Relaxed structures: PbRe on amorphous ZrO2

The learned potential PET-MAD made the oxide and the electrode by melting and quenching. DFT then relaxed the atoms toward forces of 0.1 eV/Å.

A periodic stack of oxide and electrode (O84Pb27Re27Zr42), relaxed in r2SCAN:
180
Lattice="10.5 0 0 0 10.5 0 0 0 27.6459" pbc="T T T"
Zr 6.105 8.515 0.078
Zr 3.492 0.031 0.495
Zr 7.412 1.882 0.502
Zr 3.081 3.436 0.636
O 10.131 5.443 0.587
O 6.782 10.453 0.815
O 5.319 6.625 0.872
O 6.497 3.71 1.217
Zr 9.162 7.003 1.166
O 1.206 2.752 1.304
O 4.432 8.952 1.395
O 1.592 10.223 1.38
O 9.076 2.898 1.458
O 9.598 0.337 1.761
O 4.056 1.574 1.841
O 1.947 7.476 1.774
O 7.443 8.211 1.837
O 3.503 4.826 2.038
Zr 3.809 7.166 2.271
O 8.118 5.671 2.514
Zr 7.837 10.014 2.571
O 7.153 1.643 2.681
Zr 0.181 1.943 2.78
Zr 7.614 3.708 2.978
Zr 1.159 8.871 3.01
O 9.819 7.76 3.053
Zr 5.149 1.295 3.637
O 3.04 8.705 3.769
O 6.095 10.024 3.763
O 9.464 3.139 3.931
O 5.571 3.4 3.93
O 0.719 0.305 3.953
O 1.929 2.916 3.955
Zr 3.464 4.417 4.029
O 4.686 6.297 4.042
O 2.083 5.818 4.308
Zr 8.433 6.668 4.282
O 8.649 10.011 4.501
O 3.575 0.797 4.875
O 7.643 4.686 4.863
O 7.101 7.731 5.309
O 0.887 8.535 5.379
O 9.812 5.997 5.532
O 6.24 1.413 5.591
Zr 3.025 9.405 5.705
Zr 6.926 10.003 5.742
Zr 2.164 2.165 5.807
O 3.793 3.415 5.833
Zr 10.279 10.365 5.829
Zr 9.588 3.804 5.867
Zr 5.172 7.015 5.852
O 0.002 1.923 6.04
Zr 6.185 3.524 6.028
Zr 1.329 6.329 5.999
O 5.05 9.132 6.208
O 3.17 7.326 6.325
O 1.054 4.306 6.434
O 1.782 0.228 6.639
O 5.603 5.306 6.693
O 8.005 3.244 6.955
O 8.565 10.316 6.99
Pb 8.482 1.407 8.846
Pb 8.898 7.302 9.104
Pb 4.951 1.792 9.157
Pb 1.757 6.324 9.265
Pb 3.24 9.192 9.43
Pb 5.192 6.284 9.477
Pb 6.398 9.22 9.724
Pb 2.077 2.767 10.085
Pb 0.318 9.804 10.168
Pb 9.94 4.422 10.321
Pb 6.87 3.951 10.353
Re 3.242 5.317 11.46
Re 4.373 0.285 11.585
Re 9.777 7.3 11.729
Re 1.889 7.655 11.877
Re 4.586 7.944 11.899
Pb 8.211 0.329 11.968
Re 4.663 2.829 11.953
Re 7.167 7.504 12.068
Re 2.184 0.954 12.454
Re 5.711 5.5 12.566
Re 8.345 5.096 12.861
Re 0.631 5.572 12.889
Re 2.425 3.587 13.045
Re 0.399 9.568 13.028
Pb 10.046 2.651 13.349
Re 6.762 2.905 13.25
Re 5.919 10.188 13.489
Re 3.2 9.204 13.62
Re 3.362 6.359 13.818
Re 8.539 8.378 13.885
Re 4.124 1.341 14.11
Re 5.643 7.739 14.314
Re 0.951 7.592 14.421
Re 4.519 3.925 14.515
Re 9.279 6.237 14.845
Re 6.917 4.829 15.014
Pb 1.412 0.373 15.447
Pb 8.34 0.195 15.524
Re 6.259 2.162 15.598
Pb 1.551 4.329 15.717
Re 3.007 7.903 15.892
Re 4.804 6.032 15.986
Pb 4.923 10.022 16.276
Pb 8.971 3.338 16.602
Pb 7.391 7.353 16.77
Pb 3.757 2.579 17.146
Pb 0.266 6.795 17.287
Pb 6.304 4.419 18.041
Pb 1.845 9.386 18.223
Pb 6.839 1.217 18.334
Pb 3.059 5.713 18.336
Pb 9.125 9.451 18.406
Pb 4.942 8.117 18.692
O 10.49 3.502 20.691
O 1.402 6.477 20.757
O 7.11 8.728 21.118
O 4.576 3.706 21.2
O 8.962 6.484 21.23
O 2.703 9.401 21.228
O 7.509 2.228 21.361
O 9.394 0.248 21.51
O 5.096 0.604 21.513
Zr 10.454 5.289 21.541
Zr 6.977 0.101 21.581
Zr 9.44 2.325 21.878
Zr 2.485 7.563 21.961
O 2.409 2.105 22.134
Zr 6.213 3.641 22.215
Zr 3.345 0.362 22.426
Zr 3.057 3.951 22.547
O 3.794 6.142 22.535
Zr 7.667 7.313 22.46
O 6.64 5.49 22.719
O 9.087 4.059 22.859
O 1.316 5.072 23.1
O 0.979 8.192 23.174
Zr 10.257 9.949 23.17
O 5.928 7.881 23.495
O 8.748 8.731 23.543
O 6.726 0.068 23.616
O 4.739 3.978 23.709
O 1.606 0.158 23.837
O 9.456 1.351 23.832
O 3.556 8.964 23.826
O 6.975 2.782 24.163
Zr 4.988 6.306 24.278
O 4.177 1.074 24.405
O 8.448 6.439 24.414
O 2.567 3.384 24.669
Zr 8.227 4.478 24.755
Zr 5.346 9.434 24.796
Zr 7.874 0.957 25.088
O 2.95 6.649 25.053
Zr 1.845 8.494 25.061
Zr 1.436 5.246 25.235
Zr 2.114 1.502 25.291
Zr 4.973 2.821 25.412
O 10.162 4.258 25.436
O 6.256 5.04 25.424
O 10.273 9.631 25.359
O 0.447 7.054 25.603
Zr 8.947 8 25.626
O 5.322 7.597 25.915
O 7.354 9.399 25.866
O 6.359 1.719 26.367
O 2.079 9.978 26.518
O 0.67 1.771 26.579
O 4.805 9.903 26.709
O 8.098 3.844 26.803
O 8.84 1.067 26.89
O 3.459 1.826 26.878
O 4.583 4.112 26.997
O 1.79 4.387 27.053
O 7.742 6.879 27.202
Zr 10.221 3.642 27.472
Zr 6.342 5.189 27.479
Zr 0.077 10.43 27.465
O 9.759 8.569 27.635

A periodic stack of oxide and electrode (O84Pb27Re27Zr42), relaxed in r2SCAN:
180
Lattice="10.5 0 0 0 10.5 0 0 0 27.6011" pbc="T T T"
Zr 2.97 5.461 0.005
Zr 4.119 8.623 0.038
O 5.176 10.323 0.013
O 4.631 3.3 0.114
Zr 8.657 2.452 0.166
O 1.356 0.941 0.515
O 5.075 6.637 0.558
O 6.689 1.764 0.84
Zr 2.85 2.285 0.829
O 7.31 4.514 0.908
O 9.151 0.683 1.005
O 8.716 6.753 1.248
O 2.78 7.262 1.189
O 7.235 8.958 1.168
O 2.449 4.147 1.563
O 10.134 9.034 1.689
Zr 5.805 3.561 1.804
Zr 9.51 4.989 1.955
Zr 5.906 0.084 2.086
O 4.238 1.407 2.062
O 4.659 8.949 2.133
O 9.308 2.902 2.159
Zr 0.262 0.641 2.283
O 0.704 5.901 2.381
Zr 1.199 7.852 2.502
O 4.593 4.912 2.718
O 1.785 1.992 2.836
Zr 4.6 6.946 2.817
Zr 8.21 8.2 2.856
O 6.661 6.852 2.951
O 1.758 9.881 3.039
O 6.618 2.657 3.432
O 7.488 10.07 3.356
Zr 2.164 4.013 3.641
O 8.27 4.877 3.673
O 2.739 7.377 3.777
O 10.041 7.85 3.92
Zr 3.08 0.691 4.063
O 9.815 1.07 4.084
Zr 8.676 2.838 4.228
O 0.249 3.915 4.192
O 5.163 0.317 4.32
O 3.658 2.701 4.387
Zr 6.994 5.961 4.912
O 4.993 6.752 4.926
O 7.649 8.03 4.975
Zr 5.5 2.507 5.29
O 2.543 5.092 5.325
Zr 7.059 10.07 5.398
O 1.761 0.894 5.608
O 7.373 1.537 5.559
Zr 3.05 7.071 5.7
O 6.296 4.282 5.784
Zr 9.656 7.799 5.9
O 3.314 9.117 5.941
Zr 10.366 0.945 6.075
O 9.568 2.726 6.144
O 8.762 6.019 6.146
O 1.032 7.221 6.241
O 9.124 9.819 6.158
Pb 0.381 4.689 6.466
O 4.505 1.535 6.77
O 6.022 9.592 7.032
Zr 4.165 10.177 7.336
Pb 7.21 5.149 8.577
Pb 7.918 8.242 8.937
Pb 0.611 8.908 8.937
Pb 4.79 7.275 8.965
Pb 4.246 3.803 9.129
Pb 9.333 1.104 9.29
Pb 2.028 1.406 9.399
Pb 2.015 6.111 9.549
Pb 5.932 1.148 9.659
Re 3.122 9.403 10.278
Pb 9.349 5.928 10.868
Re 7.851 10.043 11.133
Pb 10.337 2.929 11.619
Pb 6.079 4.56 11.586
Re 3.958 7.344 11.691
Re 6.721 7.498 11.662
Re 5.272 9.572 11.668
Re 0.503 10.158 11.66
Re 1.142 7.675 11.825
Pb 3.823 1.794 12.07
Pb 2.47 4.742 12.402
Re 6.87 1.498 12.47
Re 9.221 8.415 12.558
Re 2.833 9.392 12.825
Re 9.264 0.695 13.327
Re 8.244 3.533 13.515
Re 7.777 6.075 13.538
Re 10.351 6.245 13.78
Re 7.302 9.562 13.82
Re 5.119 7.837 13.974
Re 4.984 0.05 14.058
Re 2.564 7.079 14.15
Re 0.617 8.805 14.252
Pb 1.531 1.186 14.479
Pb 5.494 4.098 14.766
Re 7.018 1.499 15.013
Re 9.341 2.291 15.28
Re 8.854 7.817 15.251
Re 3.162 9.278 15.477
Pb 1.764 4.539 15.633
Re 6.55 6.769 15.832
Re 8.956 10.273 15.781
Re 6.111 9.237 16.079
Re 4.085 7.106 16.325
Pb 8.857 4.903 16.362
Pb 4.324 1.411 16.717
Pb 0.869 7.388 16.803
Pb 0.794 10.489 17.389
Pb 7.314 0.979 17.781
Pb 5.806 5.103 17.992
Pb 8.101 8.281 18.116
Pb 4.26 9.095 18.373
Pb 2.768 5.58 18.527
Zr 7.316 1.376 20.733
O 8.472 2.957 20.727
O 8.762 0.072 20.779
O 6.072 6.561 20.796
O 3.631 4.73 21.112
O 5.699 2.597 21.413
Zr 5.515 4.704 21.433
O 2.068 6.964 21.683
O 1.119 10.05 21.691
O 0.982 3.063 21.829
O 8.452 8.041 21.839
Zr 6.338 8.244 21.807
O 6.173 10.382 21.773
Zr 1.868 5.02 22.117
O 10.265 5.334 22.12
Zr 9.703 9.743 22.299
Zr 9.463 3.38 22.357
O 3.488 0.124 22.531
O 4.511 8.036 22.708
Zr 2.454 8.667 22.652
Zr 1.729 1.325 22.81
O 7.791 4.919 22.788
Zr 5.059 1.298 23.003
O 10.02 1.278 23.082
O 3.411 2.592 23.082
Zr 9.066 6.591 23.137
O 7.479 2.201 23.312
O 0.144 8.054 23.34
O 5.254 5.044 23.421
O 6.779 7.569 23.743
O 8.398 9.909 23.954
O 1.82 4.703 24.114
O 1.604 9.956 24.288
Zr 4.671 6.769 24.43
O 2.723 7.475 24.39
O 9.328 3.643 24.497
Zr 6.946 4.033 24.486
Zr 8.695 1.329 24.748
O 1.556 2.063 24.712
O 5.628 0.27 24.763
O 5.229 2.803 24.836
Zr 3.227 3.371 25.026
O 9.934 6.312 25.013
Zr 6.859 9.139 25.136
Zr 0.951 7.863 25.334
Zr 0.263 4.551 25.752
O 3.908 5.337 25.794
O 6.841 5.506 25.817
O 5.189 8.064 25.912
O 7.438 2.637 26.041
Zr 1.465 0.48 26.064
O 9.998 1.685 26.285
O 10.448 9.362 26.293
O 7.71 0.144 26.356
O 3.394 1.508 26.411
O 7.922 7.961 26.429
Zr 5.602 1.525 26.552
O 1.992 3.744 26.728
O 1.36 6.268 26.653
O 2.49 9.139 26.692
O 9.767 4.264 27.528
Zr 7.037 6.439 27.574
Zr 8.895 9.411 27.595

A periodic stack of oxide and electrode (O84Pb27Re27Zr42), relaxed in r2SCAN:
180
Lattice="10.5 0 0 0 10.5 0 0 0 27.7358" pbc="T T T"
O 4.337 3.013 0.061
Zr 8.769 9.46 0.347
Zr 6.872 6.197 0.39
Zr 3.443 7.857 0.477
O 4.682 9.494 0.498
O 2.409 0.933 0.634
O 8.321 2.787 0.723
Zr 9.713 4.487 0.665
O 0.963 3.166 0.918
Zr 6.252 2.802 1.085
O 0.669 5.714 1.137
O 7.266 8.182 1.141
O 1.719 8.722 1.089
O 10.304 0.402 1.151
O 5.029 6.796 1.202
O 5.168 1.224 1.682
O 9.733 8.31 1.721
O 7.762 0.098 1.831
O 6.153 4.727 1.787
O 3.091 4.473 1.93
O 8.36 5.784 1.902
Zr 5.858 9.855 2.234
Zr 1.742 10.39 2.283
Zr 9.118 1.61 2.546
Zr 0.889 7.171 2.454
O 3.042 7.299 2.635
O 9.659 3.667 2.76
Zr 4.421 5.648 2.839
O 7.207 2.51 3.058
Zr 1.471 3.506 3.067
Zr 8.227 7.705 3.074
O 3.596 10.005 3.189
O 0.663 1.385 3.324
Zr 7.651 4.483 3.466
O 3.057 2.421 3.628
O 6.202 8.369 3.567
O 1.585 5.386 3.848
O 1.191 8.99 3.837
O 10.012 6.943 3.886
O 5.514 4.412 4.075
O 6.022 0.411 4.153
O 7.537 6.255 4.473
O 8.982 1.305 4.552
Zr 3.216 8.197 4.645
O 8.527 8.936 4.648
Zr 3.975 1.046 4.715
O 4.205 6.421 4.798
O 0.69 3.361 5.231
Zr 7.093 1.841 5.254
O 7.898 3.839 5.425
Zr 0.423 1.296 5.483
Zr 10.365 8.319 5.513
Zr 6.573 9.178 5.585
O 2.302 0.723 5.681
O 4.486 9.328 5.686
O 5.099 2.425 5.792
Zr 1.117 5.304 5.815
O 1.743 7.408 5.824
Zr 4.68 4.518 5.932
Zr 7.827 5.839 6.43
O 10.422 10.063 6.376
O 7.147 0.328 6.515
O 9.855 6.366 6.491
O 2.818 4.748 6.578
O 7.191 7.696 6.83
O 6.07 5.115 7.129
Pb 9.709 1.745 8.969
Pb 3.631 3.012 9.135
Pb 6.469 1.988 9.218
Pb 0.959 4.684 9.414
Pb 7.598 8.06 9.481
Pb 4.757 9.605 9.542
Pb 5.135 5.933 9.945
Pb 1.799 0.307 9.974
Pb 8.282 4.793 9.976
Pb 2.511 7.46 10.128
Pb 10.323 8.17 11.306
Re 0.119 3.007 11.544
Re 4.184 1.225 11.647
Pb 7.022 10.371 11.555
Re 9.798 0.638 11.684
Re 5.47 3.553 11.68
Re 7.884 2.665 11.843
Re 2.821 3.712 11.782
Re 1.311 5.668 12.401
Re 4.38 8.406 12.365
Pb 7.015 6.583 12.544
Re 1.804 1.332 12.759
Re 9.306 4.744 12.879
Re 4.314 5.553 12.96
Re 2.162 8.104 13.269
Re 4.097 0.003 13.736
Re 6.362 1.637 13.734
Re 0.269 9.986 13.79
Re 9.508 2.037 13.877
Re 3.955 2.84 13.93
Re 1.106 3.593 13.973
Re 6.779 4.049 14.092
Pb 10.01 7.197 14.569
Re 2.457 6.08 14.664
Pb 7.837 9.752 14.707
Pb 5.228 7.996 15.116
Re 2.176 1.128 15.212
Re 9.085 4.486 15.271
Re 4.594 4.929 15.402
Re 7.779 2.123 15.822
Re 10.103 0.361 16.072
Re 0.089 2.756 16.209
Re 2.721 3.409 16.194
Pb 2.169 8.9 16.216
Pb 4.928 1.027 16.392
Pb 6.956 5.35 16.904
Pb 0.765 5.416 17.165
Pb 3.559 6.337 17.758
Pb 7.628 0.02 17.922
Pb 1.556 1.505 18.321
Pb 4.81 3.42 18.311
Pb 10.271 9.085 18.346
Pb 8.761 2.981 18.5
Pb 8.915 6.239 18.979
O 4.027 9.934 20.919
O 2.551 2.98 21.147
O 7.58 5.98 21.111
O 1.599 8.19 21.109
O 10.053 10.353 21.296
O 0.203 5.221 21.445
O 3.613 6.189 21.481
O 5.555 8.028 21.533
Zr 3.08 1.097 21.566
Zr 2.123 4.809 21.672
O 7.338 0.796 21.929
O 5.452 4.075 22.04
Zr 3.373 8.174 21.955
Zr 5.811 6.065 22.102
O 8.377 3.249 22.197
Zr 5.843 9.932 22.188
Zr 8.93 5.265 22.405
Zr 0.255 8.81 22.414
O 4.819 1.322 22.54
Zr 9.394 1.28 22.529
Zr 6.509 2.614 22.785
O 2.05 10.496 22.844
O 0.354 2.459 23.32
O 9.614 7.282 23.304
O 4.367 9.26 23.55
O 2.115 4.851 23.652
O 7.088 5.777 23.673
O 1.977 8.022 23.779
O 9.991 10.153 23.794
O 6.899 9.248 23.904
O 4.639 6.598 24.008
O 8.132 1.449 24.36
O 9.407 4.774 24.381
O 6.426 3.247 24.696
Zr 0.668 3.772 24.733
Zr 2.624 9.834 24.74
Zr 2.848 6.382 25.131
Zr 8.457 10.009 25.07
Zr 5.802 5.132 25.211
Zr 9.624 6.627 25.371
Zr 5.53 8.746 25.401
O 4.332 0.097 25.682
O 3.908 4.726 25.724
O 0.883 5.85 25.678
O 1.366 0.21 25.944
O 3.45 8.234 26.004
Zr 7.831 2.545 26.158
O 1.879 2.926 26.19
O 9.451 8.521 26.205
O 6.091 6.918 26.31
O 9.872 3.228 26.474
O 7.02 9.498 26.498
O 9.074 0.702 26.692
O 6.737 4.357 26.975
O 6.354 1.609 27.091
O 8.807 5.909 27.086
Zr 0.573 1.505 27.222
O 2.811 6.192 27.309
Zr 4.278 0.958 27.512
Zr 2.755 4.169 27.626
